Relaxed structures: Pm-3m ScPd3(100) on I4/mcm Ir3Si(101)

5 cells of ScPd3(100) on 3 of Ir3Si(101), with [011] along [11-1]; the film is strained by −0.3% and −4.8% in the plane and +3.0% along its normal. The learned potential PET-MAD placed the film on the substrate, for up to three pairs of terminations. DFT then relaxed up to 6 Å on each side of the interface, with the rest of the substrate held and the rest of the film rigid, and the same atoms of each slab alone.

The interface (54 Ir, 45 Pd, 15 Sc and 18 Si atoms), relaxed in r2SCAN+rVV10:
132
Lattice="-2.6138 4.7622 0 -13.069 -4.7622 0 0 0 38.4" pbc="T T F"
Ir -11.449 -3.446 7.487
Si -12.938 -0.764 7.543
Si -7.711 -0.764 7.543
Si -2.483 -0.764 7.543
Ir -8.835 1.317 7.487
Ir -3.608 1.316 7.487
Ir -10.529 -0.744 7.649
Ir -5.301 -0.744 7.649
Ir -2.688 4.018 7.649
Ir -14.066 -2.895 7.825
Ir -8.838 -2.895 7.825
Ir -6.224 1.867 7.825
Ir -12.097 -1.886 9.55
Ir -6.869 -1.886 9.55
Ir -4.255 2.876 9.55
Si -13.07 -4.084 9.674
Si -10.457 0.678 9.674
Si -5.229 0.678 9.674
Ir -13.046 0.681 9.827
Ir -7.819 0.681 9.827
Ir -2.591 0.681 9.827
Ir -14.694 -1.511 10.057
Ir -9.467 -1.511 10.057
Ir -4.239 -1.511 10.057
Ir -11.401 -0.413 11.663
Ir -6.174 -0.413 11.663
Ir -3.56 4.349 11.663
Ir -13.066 -2.62 11.979
Si -10.464 -2.633 11.956
Ir -7.839 -2.62 11.979
Si -7.851 2.13 11.956
Ir -5.225 2.142 11.979
Si -2.623 2.13 11.956
Ir -14.033 -0.07 12.242
Ir -8.805 -0.07 12.242
Ir -3.577 -0.07 12.242
Ir -12.105 0.987 13.852
Ir -6.878 0.987 13.852
Ir -1.65 0.987 13.852
Ir -10.436 -1.207 14.139
Si -7.852 -1.209 14.133
Ir -5.201 -1.201 14.1
Si -5.213 3.564 14.141
Ir -2.586 3.56 14.144
Si -13.094 -1.203 14.166
Ir -12.109 -3.381 14.437
Ir -9.495 1.383 14.401
Ir -4.252 1.377 14.433
Ir -6.179 2.423 16.023
Ir -14.011 -2.364 16.099
Ir -8.782 -2.371 16.058
Ir -13.1 0.227 16.338
Si -10.376 0.218 16.341
Ir -7.886 0.244 16.284
Ir -2.645 0.262 16.337
Si -12.954 -4.513 16.44
Si -5.107 0.271 16.41
Ir -6.168 -1.847 16.512
Ir -11.395 -1.914 16.608
Ir -3.542 2.89 16.617
Ir -9.411 -1.015 18.307
Si -7.846 1.643 18.284
Ir -14.636 -0.969 18.404
Ir -4.248 -1.002 18.36
Si -10.565 -3.111 18.507
Ir -10.201 1.609 18.499
Ir -5.106 1.655 18.492
Si -2.691 1.659 18.512
Ir -12.951 -3.132 18.604
Ir -11.981 -0.375 18.74
Ir -6.877 -0.413 18.719
Ir -1.685 -0.474 18.816
Pd -13.691 0.701 20.718
Sc -8.747 -2.453 20.785
Pd -10.139 -0.132 20.789
Sc -4.068 0.372 20.769
Pd -1.666 1.661 20.783
Sc -12.429 -1.702 20.93
Pd -6.177 -1.397 20.941
Pd -5.392 2.766 20.871
Sc -7.623 0.997 20.952
Sc -2.924 4.072 20.986
Pd -10.553 -2.121 22.832
Pd -11.888 0.268 22.846
Pd -3.512 2.157 22.849
Pd -12.876 -3.587 22.88
Pd -14.197 -1.217 22.905
Pd -8.178 -0.762 22.851
Pd -2.211 -0.203 22.901
Pd -5.799 0.662 22.872
Pd -9.504 1.608 22.915
Pd -7.106 3.036 22.972
Sc -8.716 -2.659 24.943
Sc -12.363 -1.667 24.936
Pd -6.373 -1.213 24.92
Pd -10.016 -0.279 24.901
Pd -13.679 0.71 24.913
Sc -7.66 1.169 24.945
Pd -1.659 1.662 24.912
Pd -5.281 2.585 24.93
Sc -2.969 4.043 24.94
Sc -3.998 0.204 24.961
Pd -12.892 -3.593 26.953
Pd -10.539 -2.164 26.952
Pd -14.198 -1.211 26.952
Pd -8.187 -0.736 26.953
Pd -2.175 -0.259 26.952
Pd -11.846 0.217 26.953
Pd -5.834 0.693 26.952
Pd -9.493 1.646 26.952
Pd -3.482 2.122 26.953
Pd -7.141 3.074 26.953
Sc -8.709 -2.639 29.037
Sc -12.368 -1.687 29.037
Pd -6.356 -1.209 28.968
Pd -10.015 -0.256 28.968
Sc -4.004 0.218 29.037
Pd -13.675 0.696 28.968
Sc -7.663 1.171 29.037
Pd -1.651 1.649 28.968
Pd -5.311 2.601 28.968
Sc -2.959 4.028 29.037
Pd -12.892 -3.591 30.969
Pd -10.539 -2.162 30.963
Pd -14.199 -1.21 30.963
Pd -8.187 -0.734 30.969
Pd -2.175 -0.257 30.963
Pd -11.846 0.218 30.969
Pd -5.835 0.695 30.963
Pd -9.494 1.648 30.963
Pd -3.482 2.123 30.969
Pd -7.141 3.076 30.969

The strained slab of Pm-3m ScPd3(100) alone (45 Pd and 15 Sc atoms), relaxed in r2SCAN+rVV10:
60
Lattice="-2.6138 4.7622 0 -13.069 -4.7622 0 0 0 24" pbc="T T F"
Pd -6.324 -1.237 6.937
Pd -9.983 -0.285 6.937
Pd -13.643 0.668 6.937
Pd -1.619 1.62 6.937
Pd -5.278 2.573 6.937
Sc -8.677 -2.666 7.034
Sc -12.336 -1.714 7.034
Sc -3.972 0.191 7.034
Sc -7.631 1.144 7.034
Sc -2.926 4.001 7.034
Pd -12.858 -3.618 8.938
Pd -10.506 -2.189 8.947
Pd -14.166 -1.237 8.947
Pd -8.154 -0.761 8.938
Pd -2.142 -0.284 8.947
Pd -11.813 0.192 8.938
Pd -5.801 0.668 8.947
Pd -9.461 1.62 8.947
Pd -3.449 2.097 8.938
Pd -7.108 3.049 8.938
Sc -8.676 -2.666 11.03
Sc -12.336 -1.713 11.03
Pd -6.324 -1.237 10.985
Pd -9.983 -0.285 10.985
Sc -3.971 0.192 11.03
Pd -13.643 0.668 10.985
Sc -7.631 1.144 11.03
Pd -1.619 1.62 10.985
Pd -5.278 2.573 10.985
Sc -2.926 4.001 11.03
Pd -12.858 -3.619 13.03
Pd -10.506 -2.189 13.029
Pd -14.165 -1.237 13.029
Pd -8.154 -0.761 13.03
Pd -2.142 -0.285 13.029
Pd -11.813 0.191 13.03
Pd -5.801 0.668 13.029
Pd -9.46 1.62 13.029
Pd -3.449 2.096 13.03
Pd -7.108 3.049 13.03
Pd -6.323 -1.234 15.045
Pd -9.982 -0.282 15.045
Pd -13.642 0.67 15.045
Pd -1.618 1.623 15.045
Pd -5.277 2.575 15.045
Sc -8.676 -2.665 15.114
Sc -12.335 -1.712 15.114
Sc -3.971 0.193 15.114
Sc -7.63 1.145 15.114
Sc -2.925 4.002 15.114
Pd -12.859 -3.617 17.046
Pd -10.506 -2.188 17.04
Pd -14.166 -1.235 17.04
Pd -8.154 -0.76 17.046
Pd -2.142 -0.283 17.04
Pd -11.813 0.193 17.046
Pd -5.801 0.669 17.04
Pd -9.461 1.622 17.04
Pd -3.449 2.097 17.046
Pd -7.108 3.05 17.046

The interface (54 Ir, 45 Pd, 15 Sc and 18 Si atoms), relaxed in r2SCAN+rVV10:
132
Lattice="-2.6138 4.7622 0 -13.069 -4.7622 0 0 0 38.4" pbc="T T F"
Ir -11.449 -3.446 7.492
Si -12.938 -0.764 7.548
Si -7.711 -0.764 7.548
Si -2.483 -0.764 7.548
Ir -8.835 1.317 7.492
Ir -3.608 1.316 7.492
Ir -10.529 -0.744 7.654
Ir -5.301 -0.744 7.654
Ir -2.688 4.018 7.654
Ir -14.066 -2.895 7.83
Ir -8.838 -2.895 7.83
Ir -6.224 1.867 7.83
Ir -12.097 -1.886 9.555
Ir -6.869 -1.886 9.555
Ir -4.255 2.876 9.555
Si -13.07 -4.084 9.679
Si -10.457 0.678 9.679
Si -5.229 0.678 9.679
Ir -13.046 0.681 9.832
Ir -7.819 0.681 9.832
Ir -2.591 0.681 9.832
Ir -14.694 -1.511 10.062
Ir -9.467 -1.511 10.062
Ir -4.239 -1.511 10.062
Ir -11.401 -0.413 11.668
Ir -6.174 -0.413 11.668
Ir -3.56 4.349 11.668
Ir -13.066 -2.62 11.984
Si -10.464 -2.633 11.961
Ir -7.839 -2.62 11.984
Si -7.851 2.13 11.961
Ir -5.225 2.142 11.984
Si -2.623 2.13 11.961
Ir -14.033 -0.07 12.246
Ir -8.805 -0.07 12.246
Ir -3.577 -0.07 12.246
Ir -12.105 0.987 13.857
Ir -6.878 0.987 13.857
Ir -1.65 0.987 13.857
Ir -5.226 -1.208 14.132
Si -5.232 3.567 14.145
Ir -2.588 3.562 14.131
Si -13.083 -1.187 14.181
Ir -10.436 -1.202 14.17
Si -7.873 -1.202 14.171
Ir -12.1 -3.375 14.436
Ir -9.508 1.37 14.44
Ir -4.262 1.38 14.412
Ir -6.187 2.393 16.019
Ir -14.037 -2.366 16.07
Ir -8.815 -2.371 16.09
Ir -7.873 0.231 16.33
Si -5.177 0.204 16.314
Ir -2.662 0.245 16.312
Si -12.986 -4.52 16.362
Si -10.374 0.218 16.419
Ir -13.097 0.251 16.352
Ir -6.187 -1.934 16.577
Ir -3.568 2.865 16.555
Ir -11.418 -1.912 16.651
Ir -14.716 -0.97 18.288
Ir -4.22 -1.044 18.256
Ir -9.438 -1.016 18.372
Ir -5.098 1.565 18.395
Ir -13.078 -3.17 18.499
Ir -10.338 1.576 18.473
Si -7.941 1.631 18.529
Si -2.719 1.637 18.493
Si -10.663 -3.098 18.649
Ir -6.819 -0.473 18.686
Ir -1.7 -0.532 18.683
Ir -12.149 -0.424 18.789
Pd -14.202 0.373 20.61
Pd -9.275 -2.911 20.712
Pd -4.648 0.115 20.669
Pd -8.143 0.702 20.717
Pd -2.061 1.187 20.745
Pd -5.972 2.494 20.7
Pd -12.871 -1.989 20.902
Pd -6.789 -1.708 20.904
Pd -10.536 -0.531 20.859
Pd -3.34 3.527 20.905
Pd -13.346 -3.993 22.799
Sc -11.052 -2.473 22.822
Pd -8.667 -1.111 22.821
Sc -2.692 -0.618 22.794
Pd -12.398 -0.067 22.82
Sc -6.332 0.343 22.808
Pd -3.995 1.744 22.808
Sc -14.637 -1.593 22.894
Sc -10.026 1.246 22.875
Pd -7.631 2.706 22.85
Pd -10.52 -0.614 24.849
Pd -2.145 1.271 24.84
Pd -3.462 3.651 24.848
Pd -9.217 -2.993 24.873
Pd -12.86 -2.052 24.863
Pd -6.852 -1.577 24.86
Pd -4.499 -0.148 24.859
Pd -14.181 0.33 24.876
Pd -8.159 0.802 24.86
Pd -5.807 2.231 24.854
Pd -13.39 -3.957 26.898
Sc -11.037 -2.531 26.881
Sc -14.696 -1.579 26.881
Pd -8.685 -1.099 26.898
Sc -2.673 -0.626 26.881
Pd -12.345 -0.147 26.898
Sc -6.332 0.326 26.881
Sc -9.992 1.279 26.881
Pd -3.981 1.758 26.898
Pd -7.64 2.71 26.898
Pd -9.208 -3.005 28.944
Pd -12.868 -2.053 28.944
Pd -6.857 -1.578 28.938
Pd -10.516 -0.625 28.938
Pd -4.503 -0.148 28.944
Pd -14.175 0.327 28.938
Pd -8.163 0.805 28.944
Pd -2.152 1.279 28.938
Pd -5.811 2.232 28.938
Pd -3.458 3.662 28.944
Pd -13.393 -3.958 30.911
Pd -8.688 -1.101 30.911
Pd -12.347 -0.148 30.911
Pd -3.983 1.757 30.911
Pd -7.642 2.709 30.911
Sc -11.039 -2.529 30.958
Sc -14.698 -1.576 30.958
Sc -2.675 -0.624 30.958
Sc -6.334 0.329 30.958
Sc -9.993 1.281 30.958

The strained slab of Pm-3m ScPd3(100) alone (45 Pd and 15 Sc atoms), relaxed in r2SCAN+rVV10:
60
Lattice="-2.6138 4.7622 0 -13.069 -4.7622 0 0 0 24" pbc="T T F"
Pd -9.213 -3.033 6.933
Pd -12.872 -2.081 6.933
Pd -6.861 -1.605 6.915
Pd -10.52 -0.652 6.915
Pd -4.508 -0.176 6.933
Pd -14.179 0.3 6.915
Pd -8.167 0.776 6.933
Pd -2.156 1.253 6.915
Pd -5.815 2.205 6.915
Pd -3.462 3.634 6.933
Pd -13.395 -3.986 8.919
Sc -11.042 -2.557 8.884
Sc -14.702 -1.605 8.884
Pd -8.69 -1.129 8.919
Sc -2.678 -0.652 8.884
Pd -12.349 -0.176 8.919
Sc -6.338 0.3 8.884
Sc -9.997 1.252 8.884
Pd -3.985 1.729 8.919
Pd -7.645 2.681 8.919
Pd -6.86 -1.605 10.95
Pd -10.52 -0.653 10.95
Pd -14.179 0.3 10.95
Pd -2.155 1.252 10.95
Pd -5.815 2.205 10.95
Pd -9.212 -3.033 10.957
Pd -12.872 -2.081 10.957
Pd -4.508 -0.176 10.957
Pd -8.167 0.776 10.957
Pd -3.462 3.634 10.957
Pd -13.395 -3.985 12.987
Sc -11.041 -2.559 12.97
Sc -14.701 -1.607 12.97
Pd -8.69 -1.128 12.987
Sc -2.677 -0.654 12.97
Pd -12.349 -0.175 12.987
Sc -6.337 0.298 12.97
Sc -9.996 1.25 12.97
Pd -3.985 1.73 12.987
Pd -7.644 2.682 12.987
Pd -9.213 -3.033 15.032
Pd -12.872 -2.081 15.032
Pd -6.861 -1.606 15.027
Pd -10.52 -0.654 15.027
Pd -4.508 -0.176 15.032
Pd -14.18 0.299 15.027
Pd -8.167 0.776 15.032
Pd -2.156 1.251 15.027
Pd -5.816 2.204 15.027
Pd -3.462 3.634 15.032
Pd -13.397 -3.986 17
Sc -11.043 -2.557 17.047
Sc -14.703 -1.605 17.047
Pd -8.692 -1.129 17
Sc -2.679 -0.652 17.047
Pd -12.352 -0.176 17
Sc -6.338 0.3 17.047
Sc -9.998 1.253 17.047
Pd -3.987 1.728 17
Pd -7.647 2.681 17
